Relaxed surfaces of Ti3Zn2Ga (Cmmm)

Miller indices refer to the conventional cell with roughly a = 4.0 Å, b = 11.9 Å, c = 3.8 Å. A slab's termination, or an adsorbate's site, needn't be the most stable one. Unless it was free, the lattice is the bulk crystal's, which may come from another functional.

A (131) slab (5 Ga, 15 Ti and 10 Zn atoms), relaxed in PBEsol:
30
Lattice="5.4912 0 0 1.2052 7.2259 0 0 0 23.7471" pbc="T T F"
Ga 1.616 2.582 7.243
Zn 3.041 0.146 7.341
Ti 0.28 0.173 7.42
Ti 4.334 2.558 7.434
Ti 2.89 4.964 7.422
Zn 5.659 5.007 7.357
Ti 1.688 0.998 9.626
Ga 4.441 0.995 9.627
Zn 2.993 3.423 9.636
Ti 5.738 3.402 9.629
Zn 1.573 5.799 9.611
Ti 4.309 5.807 9.638
Zn 0.335 1.84 11.881
Ti 3.083 1.823 11.874
Ti 1.649 4.232 11.873
Zn 4.397 4.214 11.866
Ga 2.969 6.64 11.874
Ti 5.715 6.64 11.874
Ti 0.424 0.248 14.109
Zn 3.159 0.255 14.136
Zn 1.74 2.632 14.111
Ti 4.486 2.653 14.118
Ti 3.045 5.057 14.121
Ga 5.783 5.06 14.12
Ti 1.843 1.09 16.326
Ti 5.89 3.497 16.313
Ti 4.453 5.881 16.327
Zn 4.565 1.048 16.39
Zn 1.692 5.908 16.406
Ga 3.116 3.473 16.504

A (010) slab (3 Ga, 9 Ti and 6 Zn atoms), relaxed in PBEsol with the first 6 atoms held:
18
Lattice="3.8031 0 0 0 3.9611 0 0 0 30.5421" pbc="T T F"
Ga 1.902 0 13.29
Ti 0 1.981 13.29
Ti 0 0 15.267
Zn 1.902 1.981 15.293
Zn 1.902 0 17.226
Ti 0 1.981 17.252
Ti 0 0 7.368
Ga 1.902 1.981 7.353
Zn 1.902 0 9.33
Ti 0 1.981 9.347
Ti 0 0 11.314
Zn 1.902 1.981 11.301
Ti 0 0 19.232
Ga 1.902 1.981 19.214
Zn 1.902 0 21.234
Ti 0 1.981 21.191
Ti 0 0 23.137
Zn 1.902 1.981 23.107

A (100) slab (6 Ga, 18 Ti and 12 Zn atoms), relaxed in PBEsol:
36
Lattice="3.8031 0 0 0 11.8793 0 0 0 24.6027" pbc="T T F"
Ti 0 0 7.409
Zn 1.902 2.016 7.396
Ti 0 4.039 7.393
Ga 1.902 5.94 7.365
Ti 0 7.84 7.393
Zn 1.902 9.863 7.396
Ga 1.902 0 9.317
Ti 0 1.994 9.327
Zn 1.902 3.963 9.325
Zn 1.902 7.916 9.325
Ti 0 9.885 9.327
Ti 0 5.94 9.38
Ti 0 0 11.294
Zn 1.902 1.997 11.312
Ti 0 3.956 11.318
Ga 1.902 5.94 11.348
Ti 0 7.923 11.318
Zn 1.902 9.882 11.312
Ga 1.902 0 13.254
Ti 0 1.983 13.285
Zn 1.902 3.942 13.291
Ti 0 5.94 13.309
Zn 1.902 7.937 13.291
Ti 0 9.896 13.285
Ti 0 0 15.222
Zn 1.902 1.977 15.278
Ti 0 3.946 15.276
Ga 1.902 5.94 15.286
Ti 0 7.934 15.276
Zn 1.902 9.903 15.278
Ga 1.902 0 17.238
Ti 0 1.901 17.21
Zn 1.902 3.923 17.207
Ti 0 5.94 17.194
Zn 1.902 7.956 17.207
Ti 0 9.979 17.21

A (001) slab (4 Ga, 12 Ti and 8 Zn atoms), relaxed in PBEsol with the first 12 atoms held:
24
Lattice="3.9611 0 0 1.9805 5.9397 0 0 0 28.0107" pbc="T T F"
Ti 0 0 11.153
Ti 1.981 1.977 11.153
Ti 3.961 3.963 11.153
Ga 1.981 0 13.055
Zn 3.961 2.004 13.055
Zn 1.981 3.936 13.055
Ti 0 0 14.956
Ti 1.981 1.977 14.956
Ti 3.961 3.963 14.956
Ga 1.981 0 16.858
Zn 3.961 2.004 16.858
Zn 1.981 3.936 16.858
Ti 0 0 7.402
Ti 1.981 1.98 7.39
Ti 3.961 3.96 7.39
Ga 1.981 0 9.234
Zn 3.961 2.007 9.249
Zn 1.981 3.932 9.249
Ti 0 0 18.77
Ti 1.981 1.979 18.787
Ti 3.961 3.961 18.787
Ga 1.981 0 20.569
Zn 3.961 1.974 20.596
Zn 1.981 3.966 20.596

A (111) slab (5 Ga, 15 Ti and 10 Zn atoms), relaxed in PBEsol:
30
Lattice="5.4912 0 0 -1.4287 6.096 0 0 0 27.1753" pbc="T T F"
Ti 1.571 1.613 7.502
Zn 4.279 1.608 7.456
Ga -1.22 5.497 8.141
Ti 1.488 5.494 8.267
Zn 0.157 3.255 9.032
Ti 2.903 3.275 9.15
Zn 1.571 1.02 10.064
Ti 4.298 1.012 10.052
Ga 1.558 4.879 10.912
Ti 4.3 4.855 10.898
Ti 0.226 2.636 11.794
Zn 2.976 2.61 11.805
Ti 1.649 0.382 12.705
Zn 4.403 0.4 12.708
Ti 1.652 4.244 13.588
Ga 4.398 4.244 13.588
Zn 0.33 1.992 14.468
Ti 3.084 2.01 14.47
Zn 0.328 5.879 15.371
Ti 3.078 5.852 15.382
Ga 1.747 3.609 16.263
Ti 4.496 3.634 16.277
Ti 0.434 1.38 17.123
Zn 3.162 1.372 17.111
Ti 0.401 5.214 18.025
Zn 3.147 5.233 18.143
Ti 1.816 2.994 18.909
Ga 4.525 2.991 19.034
Zn 0.454 0.784 19.72
Ti 3.162 0.779 19.673

A (151) slab (6 Ga, 18 Ti and 12 Zn atoms), relaxed in PBEsol with the first 16 atoms held:
36
Lattice="5.4912 0 0 -1.6521 9.0728 0 0 0 24.8794" pbc="T T F"
Ti 0 2.594 10.346
Zn 2.746 2.577 10.325
Ga 1.317 4.925 10.942
Ti 4.063 4.925 10.942
Ti 2.634 7.256 11.538
Zn -0.112 7.274 11.558
Zn 0.112 0.503 12.121
Ti 2.857 0.521 12.142
Ti 1.429 2.852 12.738
Ga 4.174 2.852 12.738
Ti 0 5.183 13.334
Zn 2.746 5.2 13.354
Zn 1.317 7.502 13.917
Ti 4.063 7.52 13.937
Ga 1.54 0.778 14.534
Ti 4.286 0.778 14.534
Ga 2.822 0.109 7.403
Ti 0.033 0.02 7.551
Ti 4.106 2.341 7.989
Zn 1.365 2.362 7.957
Zn -0.034 4.659 8.526
Ti 2.673 4.647 8.597
Ti 1.21 7.016 9.106
Ga 3.969 6.964 9.065
Ti 1.422 0.234 9.782
Zn 4.162 0.292 9.803
Zn 0.119 3.106 15.088
Ti 2.868 3.118 15.089
Ti 1.439 5.441 15.749
Zn 4.16 5.449 15.775
Ti -0.056 7.797 16.276
Ga 2.654 7.749 16.42
Ti 0.193 1.029 16.893
Zn 2.947 0.995 16.948
Ti 4.286 3.296 17.322
Zn 1.537 3.239 17.422

A (171) slab (8 Ga, 24 Ti and 16 Zn atoms), relaxed in PBEsol:
48
Lattice="5.4912 0 0 0.9818 11.2904 0 0 0 25.7698" pbc="T T F"
Zn 2.713 4.269 7.47
Ti 5.466 4.174 7.58
Ga 2.654 10.978 7.903
Ti 5.353 10.883 7.991
Ti 4.069 6.341 8.331
Zn 1.329 6.387 8.302
Zn 0.162 1.81 8.749
Ti 2.891 1.873 8.766
Ga 5.424 8.543 9.182
Ti 2.676 8.589 9.222
Ti 1.406 4.03 9.823
Zn 4.151 4.058 9.832
Ti 1.22 10.74 10.255
Zn 3.961 10.822 10.279
Ga 2.745 6.267 10.714
Ti 5.477 6.263 10.72
Zn 1.574 1.665 11.149
Ti 4.308 1.717 11.191
Zn 1.327 8.455 11.685
Ti 4.063 8.468 11.687
Ti 2.826 3.905 12.204
Ga 5.571 3.943 12.189
Zn 5.382 10.656 12.628
Ti 2.639 10.661 12.653
Ti 1.424 6.13 13.117
Zn 4.172 6.135 13.142
Ti 0.255 1.595 13.566
Ga 3.001 1.557 13.581
Zn 2.736 8.335 14.085
Ti 5.49 8.322 14.083
Zn 1.507 3.835 14.621
Ti 4.264 3.783 14.578
Ti 4.077 10.527 15.05
Ga 1.317 10.523 15.056
Zn 5.593 5.969 15.491
Ti 2.843 6.05 15.515
Zn 4.421 1.442 15.938
Ti 1.675 1.47 15.947
Ti 1.386 8.201 16.548
Ga 4.129 8.248 16.587
Ti 5.681 3.627 17.004
Zn 2.919 3.69 17.021
Ti 5.485 10.449 17.439
Zn 2.733 10.403 17.468
Ti 4.201 5.907 17.779
Ga 1.409 5.812 17.867
Ti 3.106 1.326 18.189
Zn 0.367 1.231 18.3

A (331) slab (9 Ga, 27 Ti and 18 Zn atoms), relaxed in PBEsol:
54
Lattice="6.2612 0 0 1.253 12.0121 0 0 0 24.2318" pbc="T T F"
Zn 3.085 0.756 7.431
Ga 5.648 4.73 7.412
Ti 1.241 2.811 7.507
Ti 3.84 6.789 7.511
Zn 1.898 8.762 7.451
Ti 6.284 10.804 7.539
Zn 0.628 0.425 8.492
Ti 4.974 2.424 8.529
Zn 3.116 4.429 8.476
Ti 1.221 6.443 8.503
Ga 5.619 8.443 8.493
Ti 3.753 10.442 8.541
Ga 4.382 0.027 9.78
Ti 2.515 2.055 9.754
Zn 0.628 4.039 9.758
Ti 5.038 6.061 9.751
Zn 3.118 8.033 9.763
Ti 1.275 10.059 9.761
Ti 6.257 1.646 10.923
Ga 4.394 3.65 10.916
Ti 2.497 5.647 10.916
Zn 6.917 7.658 10.927
Ti 5.004 9.658 10.95
Zn 3.122 11.665 10.922
Ti 3.755 1.261 12.116
Zn 1.852 3.265 12.107
Ti 6.259 5.265 12.113
Ga 4.382 7.267 12.116
Ti 2.505 9.269 12.119
Zn 6.911 11.27 12.124
Ti 1.253 0.876 13.309
Zn 5.641 2.87 13.31
Ti 3.759 4.876 13.282
Zn 1.847 6.877 13.305
Ti 6.266 8.887 13.316
Ga 4.369 10.884 13.316
Ti 4.995 0.468 14.478
Ga 3.129 2.496 14.452
Ti 1.227 4.475 14.47
Zn 5.646 6.501 14.469
Ti 3.725 8.474 14.481
Zn 1.874 10.496 14.474
Ti 2.537 0.099 15.703
Zn 0.621 2.097 15.739
Ti 5.011 4.093 15.691
Ga 3.145 6.091 15.738
Ti 1.282 8.091 15.729
Zn 5.647 10.105 15.756
Ti 2.479 3.731 16.693
Ti 4.924 7.745 16.721
Ti 1.261 11.723 16.725
Zn 4.426 1.766 16.801
Zn 0.604 5.772 16.781
Ga 3.116 9.804 16.82

A (261) slab (16 Ga, 48 Ti and 32 Zn atoms), relaxed in PBEsol:
96
Lattice="8.4014 0 0 -2.7986 16.2106 0 0 0 25.2434" pbc="T T F"
Zn 1.407 15.629 7.421
Zn 4.188 15.651 7.398
Ga -1.406 15.464 7.457
Ti 5.61 5.172 8.102
Ti 0.045 13.353 8.148
Ti 2.802 13.371 8.127
Ti -0.082 5.127 8.208
Ti 2.856 5.116 8.249
Ti 5.54 13.344 8.168
Zn 4.228 2.808 8.602
Zn 6.971 2.805 8.576
Ga 1.39 2.876 8.577
Ga 4.187 10.972 8.591
Zn -1.385 11.014 8.695
Zn 1.386 11.002 8.663
Ti 0.021 0.631 9.326
Ti 2.769 0.645 9.321
Ti 5.598 8.777 9.34
Ti 5.597 0.603 9.374
Ti -0.015 8.762 9.362
Ti 2.808 8.763 9.366
Ga 1.382 6.505 9.958
Zn 4.253 6.521 9.986
Zn 6.954 6.527 9.972
Zn -1.383 14.589 10.095
Zn 1.379 14.61 10.089
Ga 4.197 14.596 10.109
Ti -0.018 4.208 10.63
Ti 2.805 4.221 10.644
Ti 5.603 4.195 10.565
Ti 0.005 12.34 10.685
Ti 2.793 12.334 10.668
Ti 5.597 12.339 10.699
Zn 1.409 1.941 11.29
Zn 4.175 1.94 11.257
Ga 7.004 1.933 11.275
Zn -1.416 10.068 11.291
Ga 1.392 10.055 11.295
Zn 4.218 10.065 11.301
Ti -0.005 7.798 11.956
Ti 2.797 7.799 11.95
Ti 5.601 7.833 11.972
Ti -0.003 15.924 12.029
Ti 2.8 15.925 12.048
Ti 5.603 15.913 12.036
Zn 1.404 5.529 12.608
Zn 4.206 5.54 12.577
Ga 6.981 5.532 12.591
Zn -1.41 13.648 12.635
Ga 1.414 13.645 12.652
Zn 4.19 13.636 12.667
Ti -0.002 3.253 13.215
Ti 2.793 3.264 13.208
Ti 5.596 3.251 13.196
Ti 2.795 11.344 13.271
Ti 0 11.379 13.287
Ti 5.598 11.377 13.293
Ga -1.398 9.122 13.949
Zn 4.178 9.111 13.942
Zn 1.384 1.025 13.953
Ga 4.191 1.033 13.968
Zn 7.019 1.026 13.987
Zn 1.41 9.108 13.953
Ti 2.799 6.838 14.545
Ti -0.01 6.837 14.559
Ti 5.603 6.842 14.576
Ti 0.012 14.968 14.613
Ti 5.591 14.955 14.6
Ti 2.793 14.982 14.679
Zn 1.377 4.587 15.148
Ga 4.198 4.581 15.135
Zn 7.017 4.567 15.154
Zn 1.442 12.649 15.272
Ga -1.388 12.671 15.285
Zn 4.143 12.656 15.258
Ti 0.024 2.321 15.923
Ti 2.772 2.335 15.917
Ti 5.597 2.363 15.87
Ti 0.009 10.414 15.882
Ti 2.798 10.399 15.904
Ti 5.587 10.414 15.878
Zn 1.38 8.162 16.549
Zn 6.966 0.158 16.641
Zn -1.391 8.174 16.58
Ga 1.403 0.09 16.666
Zn 4.223 0.161 16.668
Ga 4.209 8.204 16.653
Ti 0.076 14.05 17.035
Ti 5.54 14.061 16.994
Ti -0.05 5.823 17.095
Ti 2.856 5.833 17.075
Ti 5.594 5.805 17.116
Ti 2.786 14.005 17.141
Zn 4.208 3.526 17.845
Zn 6.989 3.548 17.822
Ga 1.4 3.712 17.786

A (132) slab (14 Ga, 42 Ti and 28 Zn atoms), relaxed in PBEsol:
84
Lattice="8.4014 0 0 2.8042 13.5401 0 0 0 25.7309" pbc="T T F"
Zn 1.404 4.642 7.46
Ga 7.004 4.602 7.459
Zn 4.212 4.684 7.488
Ti 2.825 2.457 8.235
Ti 5.582 2.47 8.239
Ti 8.405 2.501 8.207
Ti 2.78 9.283 8.314
Ti 5.624 9.341 8.274
Ti 8.428 9.291 8.292
Ga 4.206 0.197 8.712
Zn 1.379 0.229 8.838
Zn 7.019 0.217 8.819
Zn 4.231 7.049 8.84
Zn 6.985 7.035 8.816
Ga 9.804 7.056 8.797
Ti 2.794 11.542 9.745
Ti 5.62 11.568 9.742
Ti 5.615 4.843 9.782
Ti 2.797 4.855 9.758
Ti 8.405 4.855 9.786
Ti 8.398 11.565 9.753
Zn 1.42 2.59 10.514
Zn 4.179 2.615 10.543
Ga 7.011 2.594 10.52
Ga 4.217 9.376 10.531
Zn 7.025 9.358 10.531
Zn 9.777 9.385 10.574
Ti 2.809 0.341 11.212
Ti 5.599 0.346 11.208
Ti 8.398 0.332 11.206
Ti 2.807 7.138 11.275
Ti 5.608 7.138 11.282
Ti 8.402 7.134 11.282
Ga 1.406 4.939 12.137
Zn 4.22 4.915 12.124
Zn 4.192 11.694 12.092
Ga 7.005 11.693 12.087
Zn 9.82 11.671 12.085
Zn 6.989 4.944 12.151
Ti 2.797 2.684 12.868
Ti 5.61 2.672 12.863
Ti 8.404 2.678 12.865
Ti 2.814 9.445 12.861
Ti 5.606 9.448 12.865
Ti 8.397 9.451 12.87
Zn 1.418 0.411 13.58
Zn 4.187 0.44 13.606
Ga 7.001 0.417 13.594
Ga 4.206 7.202 13.644
Zn 7.019 7.201 13.639
Zn 9.792 7.225 13.646
Ti 2.809 11.761 14.449
Ti 5.603 11.758 14.449
Ti 2.808 5.009 14.523
Ti 5.598 5.014 14.519
Ti 8.41 5.023 14.525
Ti 8.404 11.758 14.456
Zn 4.228 2.741 15.188
Ga 1.396 2.761 15.211
Zn 6.987 2.766 15.217
Zn 4.186 9.538 15.2
Ga 6.994 9.52 15.2
Zn 9.835 9.511 15.157
Ti 2.791 0.513 15.949
Ti 8.403 0.501 15.945
Ti 5.61 0.501 15.973
Ti 2.813 7.33 15.978
Ti 5.591 7.327 15.989
Ti 8.417 7.354 15.986
Zn 1.388 5.139 16.912
Zn 7.028 5.127 16.893
Zn 6.98 11.846 16.891
Ga 9.808 11.84 16.934
Zn 4.227 11.861 16.915
Ga 4.201 5.158 17.019
Ti 2.783 9.605 17.439
Ti 8.431 9.612 17.417
Ti 2.825 2.886 17.492
Ti 5.582 2.898 17.496
Ti 8.403 2.854 17.524
Ti 5.587 9.555 17.457
Zn 4.195 0.672 18.243
Zn 7.003 0.713 18.271
Ga 1.403 0.754 18.272

A (130) slab (5 Ga, 15 Ti and 10 Zn atoms), relaxed in PBEsol with the first 12 atoms held:
30
Lattice="3.8031 0 0 0 8.4014 0 0 0 27.3209" pbc="T T F"
Ti 0 0.006 11.565
Ti 0 2.804 11.567
Ti 0 5.602 11.57
Zn 1.902 1.388 12.984
Ga 1.902 4.205 12.968
Zn 1.902 7.022 12.951
Ti 0 0.003 14.37
Ti 0 2.807 14.366
Ti 0 5.606 14.368
Zn 1.902 1.422 15.751
Zn 1.902 4.189 15.785
Ga 1.902 7.006 15.768
Zn 1.902 1.425 7.323
Zn 1.902 4.187 7.354
Ga 1.902 6.998 7.435
Ti 0 0.011 8.707
Ti 0 2.804 8.723
Ti 0 5.601 8.709
Ga 1.902 1.399 10.161
Zn 1.902 4.227 10.152
Zn 1.902 6.99 10.178
Ti 0 2.807 17.172
Ti 0 5.61 17.176
Ti 0 8.398 17.174
Ga 1.902 1.398 18.614
Zn 1.902 4.263 18.571
Zn 1.902 6.948 18.589
Ti 0 2.888 19.79
Ti 0 8.312 19.807
Ti 0 5.606 19.918
